Relaxed crystal structures

W2N (I41/amd), relaxed in r2SCAN+rVV10:
{"group": "I4_1/amd", "origin": 1, "cell": {"a": 4.281, "c": 7.831}, "sites": [["W", "8e", 0, 0, 0.2686], ["N", "4a", 0, 0, 0]]}

Mo3N2 (Fddd), relaxed in r2SCAN+rVV10:
{"group": "Fddd", "origin": 2, "cell": {"a": 5.748, "b": 8.355, "c": 18.502}, "sites": [["Mo", "16e", 0.3542, 0.125, 0.125], ["Mo", "32h", 0.1229, 0.3721, 0.6955], ["N", "16g", 0.125, 0.125, 0.0342], ["N", "16g", 0.125, 0.125, 0.5395]]}
